Relaxed point defects in NiSi (Pmmn)

Each is one defect in a periodic cell, named by the atoms that it adds and removes. Nearby atoms may have rearranged, and its site needn't be the most stable one. Unless it was free, the lattice is the bulk crystal's, which may come from another functional.

One interstitial He atom (HeNi8Si8), relaxed in r2SCAN with the lattice free:
17
Lattice="-2.892 3.2782 4.5957 -3.6732 -3.2494 4.0492 3.1738 -2.4171 4.2393" pbc="T T T"
Si -0.972 -0.83 1.483
Ni -1.238 -1.009 3.783
Ni 0.996 -1.383 4.825
Ni -2.954 -2.706 4.894
Ni -2.615 0.797 5.132
Si -0.732 -3.014 5.359
Si -0.376 0.486 5.624
Si -4.121 -0.883 5.774
He -1.704 -1.206 6.432
Si 0.714 -1.529 7.09
Si -3.031 -2.899 7.24
Si -2.675 0.601 7.505
Ni -0.793 -3.21 7.732
Ni -4.403 -1.029 8.039
Ni -0.453 0.294 7.97
Ni -2.169 -1.404 9.081
Si -2.435 -1.583 11.381
